CaIn2As2O7 (R32)

The starting structure is a guess, made by putting other elements into a known structure and scaling its cell.

We optimised the atoms and lattice with plane-wave HSE06 in our DFT code, keeping the symmetry. For comparison we relaxed it with the machine-learned potential MACE-MPA-0, r2SCAN (our DFT code) and the hybrid HSE12 (our DFT code).

Computing times, on virtual CPUs of a shared AMD EPYC server
Method | k-points | One run
HSE06 (our DFT code) | 6×6×6 | 76 s on 6 CPUs
HSE06 (VASP) | 3×3×3 | not given
r2SCAN (our DFT code) | 6×6×6 | 87 s on 1 CPU
r2SCAN (our DFT code, second run) | 6×6×6 | 66 s on 1 CPU
MVS (VASP) | 6×6×6 | not given
HSE12 (our DFT code) | 3×3×3 | 1.7 min on 1 CPU
MACE-MPA-0 | n/a | under 1 s on 1 CPU
One run is the wall time to compute the 12-atom cell from scratch, at fixed geometry with those k-points, plus any analysis of its bands, orbitals and charges, which differs between methods. Semilocal runs correct the energies, forces and stresses of HSE06 (VASP) and HSE12 (our DFT code) for a coarse k-mesh, and a single run's time leaves them out.

HSE12 is a refit of the screened hybrid HSE06, with more exact exchange.

The crystal is trigonal (R32). Its primitive cell in POSCAR format:
CaIn2As2O7
1.0
-5.4049 0 0
2.7025 -4.6808 0
2.7025 1.5603 8.4111
O Ca As In
7 1 2 2
Direct
0 0.5 0.5
0.5467 0.9855 0.8241
0.8386 0.5612 0.8241
0.2628 0.2774 0.8241
0.1614 0.7226 0.1759
0.7372 0.0145 0.1759
0.4533 0.4388 0.1759
0 0 0
0.481 0.2405 0.7214
0.519 0.7595 0.2786
0.8451 0.4226 0.2677
0.1549 0.5774 0.7323

Ca has 6 O at 2.44 Å; In has 4 O at 1.95 to 2.08 Å; As has 3 O at 1.78 Å.

Property | Method and value
Formation energy (eV/atom) | HSE06 gives −1.636, MACE-MPA-0 gives −1.738, r2SCAN gives −1.755
Bulk modulus (GPa) | HSE12 gives 56
Long-wavelength refractive index | r2SCAN gives 1.81
Shear modulus (GPa) | HSE12 gives 14

At 0 K, PBEsol in the program VASP finds it unstable, with imaginary vibration at the zone centre (down to 85i cm⁻¹), though HSE12 finds no imaginary vibration at the zone centre.